Relaxed point defects in ScGeSe3 (P-31m)

Each is one defect in a periodic cell, named by the atoms that it adds and removes. Nearby atoms may have rearranged, and its site needn't be the most stable one. Unless it was free, the lattice is the bulk crystal's, which may come from another functional.

One Se vacancy (Ge12Sc12Se35), relaxed in r2SCAN+rVV10:
59
Lattice="-9.8567 -5.6908 0 9.8567 -5.6908 0 -19.7134 0 13.3562" pbc="T T T"
Sc 0.046 -7.532 0.043
Sc -3.254 -1.923 0.012
Sc -3.135 -9.488 0.081
Ge -8.847 -4.755 0.879
Ge -3.262 -5.672 1.183
Ge 3.384 -5.617 1.174
Se -1.112 -2.052 1.526
Se -0.991 -9.338 1.72
Se -4.454 -7.67 1.698
Se 2.175 -3.639 1.694
Se 2.227 -7.575 1.787
Se -0.97 -5.662 1.772
Se 5.664 -5.677 1.762
Se -4.478 -3.722 1.757
Se -8.665 -7.659 4.948
Se -2.096 -7.669 4.947
Se -5.554 -5.677 4.948
Se -8.66 -3.688 4.947
Se -2.092 -3.676 4.947
Se -5.382 -9.375 4.965
Se -12.113 -5.675 4.957
Se 1.03 -5.671 4.959
Se -5.377 -1.975 4.968
Ge -16.386 -5.676 5.522
Ge -9.816 -5.672 5.519
Ge -3.247 -5.673 5.492
Sc -9.815 -9.465 6.679
Sc -13.097 -7.571 6.685
Sc -6.531 -7.569 6.684
Sc -13.096 -3.777 6.681
Sc -6.53 -3.78 6.682
Sc -9.815 -1.883 6.672
Ge -3.241 -5.672 7.835
Ge -16.387 -5.679 7.865
Ge -9.814 -5.674 7.865
Se -14.251 -9.378 8.401
Se -17.542 -7.675 8.412
Se -10.964 -7.67 8.411
Se -20.656 -5.677 8.391
Se -14.08 -5.674 8.409
Se -7.514 -5.674 8.415
Se -17.537 -3.68 8.413
Se -10.963 -3.68 8.412
Se -14.248 -1.969 8.402
Se -21.805 -7.682 11.647
Se -15.193 -7.628 11.552
Se -18.679 -5.713 11.582
Se -15.118 -3.764 11.573
Se -21.859 -3.736 11.571
Se -25.327 -5.678 11.707
Se -18.562 -2.026 11.721
Se -12.015 -5.734 11.796
Se -18.536 -9.409 11.939
Ge -22.986 -5.706 12.198
Ge -16.396 -5.693 12.178
Ge -19.99 -0.692 13.08
Sc -16.299 -2.085 13.181
Sc -16.314 -9.272 13.277
Sc -19.698 -3.883 13.31
